Relaxed structures: In0.3125Al0.125Ga0.5625N/Al0.3125Ga0.6875N on ZnO(10−10)

Each layer is strained to the substrate's lattice, and an alloy is one quasirandom cell.

Bulk In0.3125Al0.125Ga0.5625N, strained in its (10-10) plane (2 Al, 9 Ga, 5 In and 16 N atoms), relaxed in r2SCAN+rVV10:
32
Lattice="10.428 0 0 0 6.456 0 0 -3.228 5.772" pbc="T T T"
N 0.658 1.473 0.917
N 0.657 4.982 0.916
Ga 3.848 1.619 0.956
Ga 9.166 1.593 0.952
N 5.783 1.704 0.997
Ga 3.848 4.838 0.956
N 5.783 4.752 0.996
Ga 9.165 4.861 0.951
N 3.31 3.229 1.826
Al 1.302 -0.001 1.904
In 1.23 3.228 1.925
Ga 6.531 3.229 1.894
N 8.539 3.228 1.912
N 3.206 0 1.969
In 6.48 0 1.971
N 8.609 -0.001 1.955
N 5.976 3.228 3.7
N 0.754 -0.001 3.773
N 5.588 0 3.84
Ga 9.249 0 3.826
In 3.871 3.228 3.841
Ga 9.149 3.229 3.847
Al 3.744 0 3.863
N 0.656 3.228 3.955
Ga 1.267 -1.612 4.84
In 6.532 -1.574 4.822
N 8.659 -1.59 4.815
Ga 1.267 1.61 4.84
In 6.532 1.574 4.822
N 8.659 1.591 4.815
N 3.201 -1.503 4.878
N 3.201 1.503 4.877

A superlattice of the two layers (14 Al, 40 Ga, 10 In and 64 N atoms), relaxed in r2SCAN:
128
Lattice="10.428 0 0 0 6.456 0 0 0 22.3372" pbc="T T T"
N 0.665 1.462 0.896
N 5.835 1.711 0.87
N 5.835 4.745 0.867
Ga 3.889 4.86 0.945
N 0.666 4.993 0.894
Ga 3.89 1.596 0.952
Ga 9.155 1.589 0.999
Ga 9.156 4.867 0.998
N 3.34 3.229 1.783
Ga 6.558 3.228 1.819
Al 1.312 0 1.904
In 1.248 3.228 1.893
N 8.566 3.228 1.945
In 6.496 6.455 1.884
N 8.621 -0.001 2.001
N 3.228 6.455 1.978
N 5.992 3.228 3.633
N 0.777 0 3.774
N 5.625 0 3.777
Ga 9.269 0 3.843
In 3.889 3.228 3.809
Al 3.78 0 3.851
N 0.696 3.228 3.936
Ga 9.182 3.228 3.852
Ga 1.302 1.61 4.828
In 6.551 1.581 4.78
N 8.679 1.596 4.813
Ga 1.301 4.847 4.827
In 6.552 4.876 4.779
N 8.68 4.861 4.812
N 3.238 1.505 4.863
N 3.237 4.952 4.861
N 5.817 1.531 6.744
Ga 3.88 1.609 6.714
Ga 9.191 1.636 6.705
N 0.689 1.753 6.678
N 0.688 4.705 6.676
Ga 3.881 4.85 6.71
Ga 9.191 4.821 6.703
N 5.817 4.928 6.741
Ga 6.559 0 7.645
N 3.336 6.455 7.585
In 1.254 0 7.695
N 8.569 0 7.655
Al 1.335 3.23 7.654
N 3.242 3.233 7.725
N 8.627 3.229 7.689
In 6.5 3.23 7.75
N 0.774 3.232 9.512
Ga 9.262 3.231 9.543
N 5.994 6.454 9.456
Al 3.775 3.235 9.613
N 5.625 3.228 9.643
In 3.887 6.45 9.602
Ga 9.169 6.453 9.574
N 0.686 6.451 9.741
N 8.674 1.639 10.508
N 8.662 4.816 10.511
Ga 1.282 1.641 10.593
In 6.547 1.632 10.619
N 3.22 1.738 10.609
Ga 1.297 4.813 10.6
In 6.535 4.824 10.632
N 3.245 4.717 10.663
Ga 9.145 1.609 12.407
Ga 9.147 4.846 12.405
N 0.677 1.588 12.469
Ga 3.85 1.628 12.453
Al 3.849 4.83 12.458
N 0.67 4.868 12.468
N 5.812 1.569 12.61
N 5.755 4.891 12.611
N 8.453 3.23 13.286
N 3.251 3.263 13.339
N 3.189 6.421 13.292
Al 1.29 6.453 13.34
N 8.395 6.453 13.282
Ga 1.296 3.231 13.36
Ga 6.467 3.235 13.401
Al 6.465 6.45 13.41
Ga 9.119 0.002 15.124
Ga 9.117 3.226 15.138
Ga 3.856 6.455 15.15
N 0.685 0.002 15.158
N 0.666 3.225 15.212
Ga 3.861 3.228 15.182
N 5.83 3.23 15.22
N 5.841 6.455 15.179
N 8.456 1.611 16.025
N 3.175 4.847 16.042
N 8.467 4.845 16.025
Al 1.277 1.613 16.053
N 3.196 1.608 16.078
Ga 6.481 1.61 16.075
Al 1.266 4.842 16.051
Ga 6.493 4.847 16.071
Al 3.868 1.622 17.856
Ga 9.115 1.622 17.865
N 0.66 1.655 17.85
N 5.796 1.651 17.897
N 0.667 4.8 17.855
Ga 3.874 4.831 17.865
N 5.854 4.807 17.901
Ga 9.114 4.833 17.869
Ga 1.294 0.003 18.734
N 3.267 0.037 18.71
Ga 6.478 0.008 18.747
N 8.46 0.002 18.75
N 3.196 3.187 18.723
Al 6.477 3.221 18.737
Al 1.284 3.223 18.76
N 8.403 3.224 18.758
N 5.845 3.227 20.494
N 0.675 0 20.581
Ga 3.875 0.004 20.563
N 5.844 0.001 20.578
Ga 9.13 0 20.586
N 0.695 3.227 20.59
Ga 3.866 3.222 20.571
Ga 9.132 3.227 20.587
Ga 6.503 1.636 21.418
Ga 6.502 4.819 21.414
N 3.189 4.854 21.448
Al 1.279 1.589 21.455
N 3.187 1.601 21.462
N 8.475 1.612 21.497
N 8.475 4.843 21.495
Al 1.279 4.866 21.451
